Relaxed surfaces of Rb2Sn2Te3 (I213)

Miller indices refer to the conventional cell with roughly a = 10.8 Å. A slab's termination, or an adsorbate's site, needn't be the most stable one. Unless it was free, the lattice is the bulk crystal's, which may come from another functional.

A (211) slab (12 Rb, 12 Sn and 18 Te atoms), relaxed in r2SCAN with the first 19 atoms held:
42
Lattice="9.6671 0 0 0 15.7863 0 0 0 29.9301" pbc="T T F"
Sn 6.46 7.893 12.507
Sn 6.46 15.748 12.573
Rb 1.884 8.561 12.937
Te 1.166 12.385 12.866
Te 4.388 5.92 13.061
Te 5.279 10.412 13.376
Te 4.388 1.428 14.005
Te 8.501 7.348 14.515
Sn 3.176 3.947 14.83
Rb 7.238 3.947 14.83
Sn 3.238 11.878 14.852
Rb 8.329 11.172 15.215
Rb 5.106 7.893 16.337
Te 2.056 9.866 16.598
Sn 0.016 0 17.064
Sn 0.016 7.855 17.13
Te 4.388 4.492 17.423
Rb 5.106 0.668 17.494
Te 7.611 13.813 17.618
Sn 3.189 0.235 8.036
Rb 8.605 0.716 8.498
Te 1.406 13.949 8.511
Te 2.027 2.837 9.141
Te 1.428 9.407 9.446
Te 5.369 15.454 9.941
Rb 4.073 11.831 10.125
Sn 0.044 11.584 10.216
Rb 5.259 3.399 10.652
Sn 0.979 3.855 11.504
Rb 1.899 15.66 11.835
Te 8.472 2.095 11.96
Te 8.518 2.526 17.909
Sn 5.806 11.57 18.099
Te 7.726 9.378 18.712
Rb 0.92 11.804 19.356
Sn 6.413 3.758 19.461
Te 1.442 15.426 19.646
Rb 1.928 3.248 19.841
Te 4.941 12.462 20.72
Rb 7.746 15.025 20.998
Te 5.144 1.71 21.072
Sn 3.653 14.947 21.406

A (100) slab (8 Rb, 8 Sn and 12 Te atoms), relaxed in r2SCAN with the first 8 atoms held:
28
Lattice="11.1626 0 0 0 11.1626 0 0 0 27.0626" pbc="T T F"
Te 0 8.372 11.512
Rb 7.899 7.899 13.059
Rb 3.263 8.844 13.059
Te 6.352 0 13.531
Te 4.81 5.581 13.531
Rb 3.263 2.318 14.004
Rb 7.899 3.263 14.004
Te 0 2.791 15.551
Te 0.594 5.878 7.762
Rb 8.715 7.558 8.442
Rb 2.302 8.895 8.602
Te 5.573 8.365 10.007
Sn 0.345 5.425 10.421
Te 2.685 0.761 10.74
Sn 5.747 5.472 10.736
Sn 5.561 0.025 10.761
Te 8.559 4.911 10.947
Sn 0.244 11.105 11.91
Sn 10.919 5.524 15.153
Te 2.603 10.492 16.115
Sn 5.602 5.606 16.302
Te 8.478 6.343 16.323
Sn 5.415 11.054 16.327
Sn 10.818 11.007 16.641
Te 5.59 2.783 17.055
Rb 8.861 3.314 18.461
Rb 2.448 1.977 18.62
Te 10.569 0.297 19.301

A (321) slab (16 Rb, 16 Sn and 24 Te atoms), relaxed in r2SCAN with the first 21 atoms held:
56
Lattice="9.6671 0 0 -3.2224 24.1139 0 0 0 28.129" pbc="T T F"
Te -2.056 16.408 12.134
Te 2.056 14.374 12.262
Te 5.279 21.842 12.341
Sn -0.047 7.751 12.468
Rb 4.015 7.751 12.468
Sn 3.238 19.766 12.483
Te 5.279 11.15 12.802
Sn 6.46 3.453 13.917
Sn 0.016 15.535 13.989
Te 4.388 1.411 14.087
Rb 5.106 14.773 14.212
Te 1.166 20.935 14.166
Rb 1.884 4.028 14.465
Rb 1.884 11.342 14.694
Te 1.166 7.796 15.118
Te 5.279 5.762 15.245
Te -1.166 13.23 15.324
Sn 6.46 11.154 15.466
Sn -0.047 23.253 15.451
Rb 4.015 23.253 15.451
Te 8.501 2.538 15.785
Sn -0.236 20.78 8.096
Rb 5.042 21.643 8.366
Te -2.394 18.662 8.46
Rb 8.277 4.38 9.031
Te 7.591 0.926 9.205
Te -1.28 23.064 9.283
Te 5.379 6.44 9.471
Rb 0.578 16.61 9.599
Sn 3.556 4.511 9.725
Te 2.046 19.861 9.765
Sn 5.667 17.943 10.629
Sn 3.199 12.003 10.926
Sn 9.475 0.248 11.089
Te 1.146 10.054 11.095
Te 1.265 5.483 11.225
Rb 1.848 23.448 11.179
Rb -1.344 12.603 11.543
Rb -1.245 20.231 11.848
Sn 3.14 6.615 17.033
Sn 6.955 18.74 16.958
Rb 8.496 5.91 17.174
Te 4.428 12.276 17.242
Te 4.402 16.767 17.21
Rb 1.944 19.455 17.441
Sn 0.928 1.574 17.54
Sn 2.861 14.584 17.716
Te 5.363 21.039 17.682
Rb 5.289 2.549 17.77
Te 1.357 23.129 18.074
Te 1.976 4.279 18.33
Rb 7.26 14.8 18.436
Te -1.117 18.158 19.103
Sn 3.929 22.679 19.622
Te 8.84 0.891 19.749
Rb -1.599 21.856 19.873

A (110) slab (16 Rb, 16 Sn and 24 Te atoms), relaxed in r2SCAN with the first 26 atoms held:
56
Lattice="9.6671 0 0 -3.2224 18.2284 0 0 0 31.6863" pbc="T T F"
Te 2.056 8.29 12.442
Te 5.279 17.404 12.442
Rb 5.106 6.45 13.202
Rb -1.338 15.564 13.202
Sn 3.176 2.279 13.87
Rb 7.238 2.279 13.87
Sn 0.016 6.814 13.908
Rb 0.793 11.393 13.87
Sn 6.398 11.393 13.87
Sn 3.238 15.928 13.908
Te 7.611 8.799 14.415
Te 1.166 17.914 14.415
Te 4.388 4.047 15.843
Te -2.056 13.162 15.843
Te 8.501 2.593 17.271
Te 2.056 11.708 17.271
Rb 5.106 0.772 17.816
Sn 6.46 4.601 17.816
Sn 3.238 9.092 17.778
Rb -1.338 9.886 17.816
Sn 0.016 13.715 17.816
Sn -3.207 18.206 17.778
Rb 1.884 4.171 18.485
Rb 5.106 13.286 18.485
Te 1.166 7.66 19.244
Te 4.388 16.774 19.244
Te 4.7 18.029 8.004
Te -1.082 16.184 9.391
Rb 5.191 14.75 9.642
Te 5.265 7.702 9.698
Sn 0.069 0.248 9.936
Sn 6.377 4.877 9.886
Rb 2.101 5.454 9.908
Sn 0.074 13.709 9.897
Rb 2.019 17.859 10.429
Rb -1.127 8.939 10.611
Te 4.511 3.227 11.345
Sn 4.255 9.796 11.332
Te 7.491 12.262 11.386
Te 8.575 5.238 11.728
Te 2.207 14.089 11.859
Te 5.192 9.469 19.841
Te 2.021 0.54 19.917
Te -1.205 12.907 20.29
Te 5.231 3.78 20.358
Sn -0.721 6.198 20.766
Rb 1.959 11.294 21.038
Rb 8.151 1.645 21.232
Sn 3.113 2.357 21.804
Rb 3.756 6.736 21.781
Sn 6.478 11.3 21.803
Sn 3.081 15.895 21.805
Te 0.855 4.371 22.149
Rb -2.561 15.951 22.079
Te 4.606 13.242 22.472
Te 4.127 17.454 23.729
